Relaxed structures: amorphous Si73B27 oxynitride with 64% N

A learned potential made each cell by melting and quenching, and DFT then relaxed it at 0 K.

A cell of the glass, with its volume free (B11N37O21Si30), relaxed in r2SCAN+rVV10:
99
Lattice="10.7549 0 0 0 10.7549 0 0 0 10.7549" pbc="T T T"
O 6.281 1.107 0.032
N 7.157 3.817 0.102
Si 5.633 4.733 0.098
N 1.828 5.052 0.082
N 5.001 9.218 0.146
Si 1.337 0.537 0.232
N 1.913 2.221 0.239
Si 6.08 7.868 0.199
O 4.522 3.563 0.301
N 10.064 3.873 0.381
O 8.713 10.294 0.427
Si 8.8 6.985 0.49
Si 5.334 0.024 0.831
N 5.28 6.428 0.79
Si 6.945 2.33 0.882
B 3.81 6.613 0.927
O 7.523 7.934 0.903
O 3.97 0.877 0.998
Si 3.443 2.494 1.11
Si 9.569 0.602 1.292
N 8.505 1.84 1.503
B 1.877 5.402 1.512
N 0.376 0.338 1.594
O 9.138 6.037 1.754
Si 9.944 4.602 1.972
N 3.044 6.068 2.009
O 6.23 10.397 2.152
N 0.762 5.115 2.332
N 6.42 2.848 2.465
N 3.463 3.032 2.655
Si 8.034 2.488 3.021
B 3.366 6.699 3.285
Si 4.888 2.774 3.406
N 9.206 3.709 3.363
Si 6.412 0.282 3.627
N 2.83 8.001 3.627
B 0.822 5.613 3.672
O 7.807 1.137 3.941
O 5.085 1.177 3.877
B 1.388 8.098 4.014
N 0.497 6.957 4.112
O 4.17 6.069 4.152
O 1.007 4.64 4.567
O 6.446 9.86 4.746
N 5.211 3.642 4.906
N 1.287 9.278 4.896
Si 9.225 4.105 5.074
O 6.523 6.144 5.052
Si 2.981 8.88 5.13
Si 5.087 5.357 5.238
N 9.218 5.868 5.213
B 10.326 6.821 5.243
O 4.057 9.951 5.67
N 7.872 3.338 5.833
B 0.969 4.051 5.777
Si 6.194 2.738 5.979
Si 7.813 6.468 5.98
Si 5.583 10.358 6.04
O 5.929 1.164 6.248
N 10.464 3.536 6.19
O 10.504 7.583 6.376
N 2.536 7.814 6.439
O 2.114 4.066 6.487
O 7.945 8.021 6.469
Si 1.001 8.634 6.477
N 4.497 5.693 6.845
N 7.627 5.633 7.433
Si 7.689 3.92 7.453
Si 3.413 6.9 7.541
N 6.12 9.579 7.463
O 10.172 1.204 7.57
N 6.084 3.358 7.558
N 0.801 9.763 7.726
Si 10.286 2.82 7.779
Si 7.705 8.943 7.785
Si 4.918 4.462 8.029
Si 2.172 4.272 8.085
B 10.316 10.677 8.111
B 5.521 8.585 8.278
N 9.019 9.744 8.444
O 3.602 3.623 8.491
N 2.332 5.96 8.539
N 4.181 8.181 8.489
N 8.858 3.424 8.595
N 0.821 3.462 8.759
Si 7.077 6.217 8.889
N 6.706 7.921 9.039
B 1.29 10.004 9.037
N 5.649 5.35 9.269
N 0.131 10.714 9.689
N 8.363 5.93 9.983
B 2.325 6.122 9.981
Si 3.541 8.748 10.007
Si 9.596 9.555 10.043
N 2.354 10.018 10.012
Si 8.683 4.209 10.138
Si 0.938 3.592 10.484
N 2.998 7.251 10.642
O 9.905 8.06 10.646

A cell of the glass, with its volume free (B11N37O21Si30), relaxed in r2SCAN+rVV10:
99
Lattice="10.3185 0 0 0 10.3185 0 0 0 10.3185" pbc="T T T"
Si 6.195 0.907 0.127
B 1.777 9.038 0.056
N 5.19 9.738 0.246
N 1.128 4.317 0.317
N 6.512 4.874 0.375
N 9.21 6.172 0.394
O 8.784 10.003 0.371
Si 4.818 8.047 0.64
B 3.845 10.04 0.599
B 0.337 3.029 0.652
N 3.112 8.676 0.779
N 3.094 0.873 1.037
N 0.788 8.798 1.032
N 3.429 3.609 1.079
B 2.274 4.452 1.199
Si 9.629 9.454 1.596
O 6.385 1.229 1.677
O 10.104 3.036 1.878
Si 8.943 6.64 2.02
Si 6.652 4.922 2.089
Si 2.004 8.699 2.239
N 4.813 7.386 2.268
N 7.263 6.512 2.429
O 9.03 8.204 2.388
B 3.1 0.695 2.572
N 2.523 5.126 2.591
O 9.826 0.221 2.774
Si 3.751 3.82 2.768
N 7.827 3.937 2.844
N 5.415 4.048 2.958
Si 9.485 4.019 3.016
N 10.023 5.67 2.969
O 6.363 9.344 3.042
Si 5.921 0.608 3.099
N 2.061 10.163 3.148
Si 3.57 6.611 3.182
Si 6.303 7.695 3.244
N 2.036 7.415 3.258
N 4.25 1.021 3.464
Si 1.209 5.966 3.706
O 3.011 2.959 3.941
Si 6.661 3.272 3.913
Si 0.554 10.28 4.005
N 6.863 1.587 4.106
O 9.981 3.459 4.4
B 3.707 1.941 4.6
N 4.065 6.064 4.608
O 0.162 8.868 4.732
O 0.411 1.139 5.037
N 6.447 7.484 4.959
O 1.14 5.762 5.328
O 6.564 3.856 5.431
O 8.027 9.796 5.473
Si 7.374 0.962 5.609
Si 10.112 2.486 5.681
Si 4.881 6.959 5.692
N 3.714 1.974 6.04
Si 7.562 8.315 5.994
B 10.264 8.385 6.001
O 4.288 8.486 6.08
N 8.493 2.139 6.248
N 9.08 7.562 6.334
N 5.905 0.622 6.394
O 8.691 4.824 6.496
Si 7.652 3.596 6.612
B 4.574 1.08 6.741
N 0.889 3.303 6.674
Si 1.372 4.953 6.786
O 0.846 8.732 6.978
Si 5.236 9.453 6.987
O 1.643 1.023 7.189
Si 2.39 2.585 7.226
N 2.942 4.534 7.222
N 5.014 6.182 7.239
Si 9.062 6.171 7.346
N 6.571 8.49 7.476
O 4.159 0.139 7.737
B 4.089 5.178 7.799
Si 0.935 10.095 7.836
O 6.838 3.419 8.005
N 0.318 5.792 8.061
Si 6.178 7.009 8.229
O 9.702 0.148 8.251
N 7.691 6.226 8.442
B 6.665 2.449 8.949
N 2.78 2.393 8.958
N 4.465 4.749 9.178
N 1.813 9.924 9.29
N 7.571 1.42 9.457
O 9.049 4.119 9.468
Si 9.191 0.875 9.611
N 5.42 2.215 9.664
Si 0.026 5.199 9.694
Si 4.031 3.186 9.798
N 5.42 6.987 9.809
Si 1.979 1.231 9.933
Si 7.951 5.314 9.865
B 5.377 5.486 9.961
N 0.319 1.787 10.197

A cell of the glass, with its volume free (B11N37O21Si30), relaxed in r2SCAN+rVV10:
99
Lattice="10.6878 0 0 0 10.6878 0 0 0 10.6878" pbc="T T T"
Si 9.956 0.757 0.044
O 0.682 10.616 0.052
N 5.917 3.052 0.157
Si 10.191 3.883 0.247
Si 1.264 9.089 0.423
N 3.068 1.803 0.466
Si 4.232 3.108 0.5
N 1.161 3.835 0.62
N 8.491 4.177 0.701
O 6.417 6.709 1.126
B 5.79 7.955 1.108
Si 7.144 3.403 1.397
Si 2.176 2.784 1.65
N 9.814 0.774 1.836
O 1.234 8.754 1.987
N 3.735 3.524 2.106
O 5.9 8.686 2.282
B 0.174 1.49 2.384
O 6.452 4.468 2.379
O 7.674 2.28 2.453
Si 6.265 6.071 2.619
N 1.208 2.13 2.812
O 8.273 9.447 2.973
O 4.717 5.956 3.086
B 0.791 8.651 3.265
Si 9.418 10.528 3.297
Si 4.196 4.442 3.516
Si 6.925 8.677 3.635
N 7.19 6.841 3.832
O 0.005 9.652 3.81
N 1.111 7.501 4.047
Si 8.037 2.342 4.07
N 2.778 4.96 4.219
N 9.309 1.214 4.439
O 9.607 5.838 4.429
N 7.632 3.975 4.725
Si 2.416 6.591 4.691
Si 8.046 5.71 4.892
N 6.473 9.529 4.947
N 6.714 1.794 5.016
B 6.365 3.198 4.969
N 5.025 3.729 4.98
Si 0.084 6.659 5.175
O 3.543 7.553 5.39
Si 2.129 4.436 5.698
Si 6.672 0.22 5.803
O 1.232 3.139 5.817
N 1.328 5.846 5.889
Si 9.519 1.159 6.224
N 10.303 7.587 6.513
O 2.537 9.841 6.453
N 8.149 6.271 6.588
Si 4.796 4.034 6.687
N 8.239 0.218 6.794
N 0.444 0.991 6.8
Si 3.257 8.4 6.773
O 3.247 4.323 6.894
O 5.525 0.409 7.012
O 5.781 5.273 6.98
N 9.543 2.79 7.147
B 9.055 7.305 7.129
Si 0.592 2.659 7.224
B 0.702 8.087 7.352
Si 1.461 10.549 7.474
N 2.039 7.556 7.656
Si 7.086 5.726 7.791
N 4.526 8.625 7.857
O 5.279 3.079 7.973
N 0.431 9.333 8.017
Si 5.289 10.087 8.256
N 8.772 7.979 8.387
Si 7.914 0.126 8.493
O 1.291 3.383 8.517
O 2.257 0.729 8.608
Si 8.824 2.779 8.665
B 2.441 6.667 8.681
B 7.368 8.194 8.675
N 6.839 9.523 8.711
N 6.569 6.989 8.801
N 7.472 1.758 8.878
N 7.687 4.364 8.95
O 3.792 6.382 8.905
Si 4.954 7.471 9.085
Si 6.367 2.988 9.172
Si 9.942 8.962 9.166
N 1.524 5.943 9.538
N 4.637 0.021 9.713
N 9.134 10.421 9.653
Si 1.933 4.28 9.774
Si 3.009 0.523 10.038
O 3.532 4.069 10.028
N 9.871 5.431 10.024
B 0.24 6.475 9.957
N 9.856 2.38 10.062
B 8.508 4.936 10.151
N 0.149 7.957 10.299
B 4.223 9.47 10.47
N 5.018 8.281 10.634
N 2.826 9.583 10.681

A cell of the glass, with its volume free (B11N37O21Si30), relaxed in r2SCAN+rVV10:
99
Lattice="10.3007 0 0 0 10.3007 0 0 0 10.3007" pbc="T T T"
Si 3.488 2.61 0.01
O 7.782 9.346 0.184
N 0.026 0.47 0.438
N 2.338 3.787 0.456
B 0.475 9.419 0.454
B 7.453 3.53 0.614
N 4.733 5.015 0.561
Si 0.698 3.424 0.721
O 8.547 6.887 0.707
Si 3.036 5.575 0.851
O 7.632 2.238 1.036
N 3.15 7.395 1.203
Si 8.502 8.425 1.243
N 7.517 4.599 1.547
O 4.457 2.512 1.575
N 10.211 8.638 1.555
B 10.095 1.089 1.735
N 10.222 4.698 1.692
Si 8.801 5.672 1.741
N 0.46 2.283 2.034
Si 4.731 4.262 2.105
N 4.597 9.738 2.322
Si 3.38 8.466 2.471
O 9.045 0.672 2.565
Si 7.818 1.727 2.6
N 7.508 8.634 2.648
Si 4.651 1.17 2.666
N 3.345 5.03 2.717
B 0.527 8.855 2.829
B 7.335 4.041 2.854
N 1.939 9.354 2.936
N 6.347 1.025 3.049
Si 10.058 3.494 3.001
Si 6.187 9.596 3.084
N 5.96 4.089 3.285
N 8.376 3.167 3.426
N 8.512 6.24 3.36
N 3.434 1.485 3.851
N 3.888 7.51 3.858
Si 8.45 7.914 3.881
N 9.975 8.675 3.978
Si 3.25 5.963 4.148
Si 2.435 0.097 4.229
O 0.815 3.849 4.179
O 5.919 9.153 4.631
B 0.706 5.011 4.886
Si 5.703 4.147 4.965
Si 8.287 5.806 5.018
N 1.063 0.461 5.143
B 3.584 2.285 5.063
N 1.768 5.966 5.087
Si 4.522 8.478 5.121
O 4.768 2.911 5.343
O 4.585 5.442 5.276
O 3.435 9.648 5.289
O 9.762 5.267 5.4
N 7.986 7.487 5.472
Si 0.161 9.356 5.459
N 7.133 4.732 5.657
O 2.596 2.414 6.008
O 1.193 8.223 6.042
B 1.215 6.888 6.187
Si 1.384 1.44 6.502
N 4.835 7.763 6.641
N 9.198 9.757 6.55
Si 4.736 6.08 6.944
N 10.128 1.969 7.001
Si 8.143 8.37 6.964
B 9.356 0.724 7.343
N 6.759 2.627 7.309
Si 7.272 4.203 7.352
O 3.29 5.579 7.402
N 0.683 6.3 7.413
N 4.635 0.453 7.684
B 9.555 6.037 7.722
O 1.901 0.544 7.778
N 8.964 4.666 7.839
Si 5.117 9.058 7.844
O 8.735 7.133 7.87
N 6.87 9.085 7.934
N 5.88 5.301 7.951
Si 10.091 3.342 8.089
O 1.341 3.906 8.064
Si 5.642 1.808 8.226
Si 1.896 5.428 8.201
Si 3.219 0.172 8.65
N 8.941 0.654 8.704
N 3.731 8.814 8.959
N 4.576 2.976 9.064
Si 7.493 10.18 9.148
Si 5.454 4.423 9.393
O 6.342 0.947 9.481
B 9.801 1.307 9.7
N 10.064 2.732 9.708
O 6.976 3.87 9.699
N 2.25 6.173 9.684
Si 2.639 7.852 9.922
O 1.376 8.918 9.867
O 3.055 1.064 10.052

A cell of the glass, with its volume free (B12N38O21Si30), relaxed in r2SCAN+rVV10:
101
Lattice="10.4369 0 0 0 10.4369 0 0 0 10.4369" pbc="T T T"
Si 7.087 3.72 0.007
O 7.11 5.348 0.011
B 8.992 1.807 0.105
N 3.024 2.3 0.059
N 0.041 1.418 0.258
Si 0.562 5.116 0.325
N 5.4 0.462 0.466
O 9.425 5.551 0.545
O 1.277 6.569 0.612
N 4.208 6.855 0.581
N 3.087 9.528 0.719
Si 3.821 0.836 0.878
N 4.455 4.374 1.187
B 4.743 5.78 1.353
B 6.145 0.423 1.515
Si 2.283 2.655 1.64
N 1.164 4.077 1.613
Si 3.772 8.199 1.6
B 10.434 1.602 1.665
N 6.962 3.35 1.721
N 8.931 1.858 1.853
Si 1.046 7.169 2.114
O 10.357 8.366 2.082
B 8.29 3.162 2.229
N 3.729 1.843 2.322
B 8.316 0.716 2.509
Si 5.58 4.082 2.498
N 5.66 5.859 2.477
O 5.136 8.476 2.485
N 6.95 0.357 2.633
N 1.06 1.713 2.591
O 7.718 7.966 2.559
N 2.58 7.573 2.705
O 9.041 4.051 2.904
Si 6.242 7.361 3.011
Si 0.217 4.421 3.054
Si 9.11 8.626 3.077
N 0.302 6.103 3.234
N 9.174 10.33 3.36
B 4.225 1.964 3.764
N 5.086 3.287 3.931
Si 1.326 2.043 4.284
Si 6.536 0.16 4.373
Si 2.756 7.816 4.395
N 4.998 0.714 4.453
N 0.744 3.668 4.5
O 3.008 9.388 4.475
O 9.388 8.08 4.583
N 2.921 1.812 4.696
Si 0.005 6.852 4.743
N 6.238 7.099 4.685
Si 9.266 0.672 4.844
B 5.096 6.282 5.117
O 3.855 6.844 5.058
Si 3.531 0.3 5.165
N 7.743 1.279 5.155
O 1.394 7.505 5.217
B 5.432 3.744 5.276
O 6.947 9.282 5.3
N 0.296 1.147 5.452
O 5.244 5.049 5.645
B 6.898 7.904 5.646
N 9.706 5.727 5.752
Si 0.293 4.383 6.003
B 7.057 1.912 6.302
N 6.006 2.906 6.325
O 3.266 0.021 6.724
O 1.649 4.894 6.793
N 7.381 7.246 6.875
N 9.858 3.287 7.029
Si 0.296 1.84 7.099
Si 8.844 6.377 7.083
N 1.865 2.395 7.641
N 7.159 1.451 7.672
O 9.943 7.373 7.812
Si 2.944 1.086 7.909
Si 5.792 2.438 8.01
N 9.894 0.784 8.135
O 8.538 5.157 8.134
O 4.393 1.679 8.209
Si 2 4.145 8.203
N 8.006 9.25 8.41
Si 8.2 0.452 8.533
Si 6.988 7.797 8.516
Si 9.484 3.921 8.617
O 5.41 7.294 8.69
N 2.101 0.114 8.98
N 3.406 4.868 9.046
O 2.803 7.737 8.952
Si 9.403 8.311 9.055
N 0.618 4.402 9.23
Si 3.978 6.652 9.337
Si 0.471 0.333 9.455
N 5.742 3.296 9.483
Si 2.147 9.025 9.727
N 8.159 7.322 9.77
N 0.331 9.061 9.776
N 8.608 3.113 9.866
Si 4.138 3.632 10.123
O 8.148 0.745 10.151
B 8.262 6.075 10.424

A cell of the glass, with its volume free (B11N37O21Si30), relaxed in r2SCAN+rVV10:
99
Lattice="10.32 0 0 0 10.32 0 0 0 10.32" pbc="T T T"
O 9.951 3.178 0.022
O 5.008 3.111 0.296
O 8.04 1.3 0.414
N 7.638 4.061 0.507
N 7.712 8.829 0.541
Si 6.23 7.808 0.571
Si 9.411 8.276 0.741
N 1.421 1.271 0.835
N 9.19 6.509 0.816
B 1.253 10.142 1.113
O 3.249 4.841 1.361
Si 4.368 3.611 1.683
N 0.012 9.511 1.663
N 2.564 9.777 1.7
O 2.36 7.375 1.773
Si 2.484 1.149 2.208
Si 7.221 4.071 2.159
N 5.911 7.315 2.247
O 3.61 2.315 2.326
Si 9.691 5.791 2.274
Si 2.38 5.853 2.36
N 5.585 4.451 2.548
N 0.903 4.974 2.48
B 2.57 8.556 2.46
O 7.438 2.593 2.799
O 8.296 5.107 2.842
O 10.051 7.116 3.084
Si 5.169 5.985 3.22
Si 0.129 10.168 3.369
O 3.553 5.903 3.518
N 1.451 0.98 3.593
Si 6.717 7.827 3.708
N 8.926 0.55 3.804
O 2.704 8.502 3.826
Si 8.55 2.201 3.87
N 6.362 9.521 3.93
N 9.81 3.318 4.135
Si 0.859 4.366 4.103
B 9.69 7.925 4.091
B 5.252 10.213 4.22
N 8.314 8.212 4.263
O 2.13 3.375 4.475
N 0.383 8.887 4.52
N 6.026 6.513 4.613
N 4.296 0.617 4.665
Si 7.908 9.836 4.697
B 1.746 8.399 4.809
Si 1.741 1.892 5.027
N 0.728 5.644 5.102
O 8.052 2.35 5.494
Si 9.565 2.984 5.788
N 0.322 1.779 6.07
N 2.13 7.855 6.11
Si 4.215 0.804 6.345
Si 6.208 6.183 6.311
N 2.65 1.438 6.437
Si 1.529 6.225 6.386
N 7.636 10.031 6.432
N 6.495 4.408 6.668
N 5.617 1.817 6.808
O 9.323 4.297 6.769
B 7.407 8.682 6.83
N 7.244 7.404 6.893
O 2.624 5.199 7.027
B 5.502 3.274 7.081
O 4.834 6.358 7.126
Si 1.222 1.116 7.344
N 4.081 9.699 7.407
Si 7.023 1.085 7.479
Si 2.539 8.833 7.466
Si 7.82 4.048 7.623
B 9.664 5.427 7.798
N 0.425 6.271 7.77
N 1.102 9.813 7.837
Si 3.95 5.274 7.937
N 4.499 3.63 8.004
N 7.878 2.486 8.317
O 0.823 1.986 8.594
N 8.533 5.239 8.631
N 6.516 0.074 8.821
N 2.61 7.8 8.818
B 0.04 9.438 8.768
O 9.206 10.214 8.934
Si 4.842 9.935 8.963
Si 1.125 6.982 9.199
O 4.045 1.06 9.399
Si 3.991 2.708 9.383
N 3.846 5.836 9.543
B 3.812 7.342 9.485
N 0.081 8.283 9.636
N 2.511 3.511 9.823
N 4.846 8.385 9.899
Si 7.842 10.231 9.893
Si 8.403 2.722 10.041
Si 1.11 2.54 10.064
B 2.709 5.009 10.147
O 6.653 6.447 10.119
Si 8.034 5.626 10.201
O 1.474 5.754 10.219
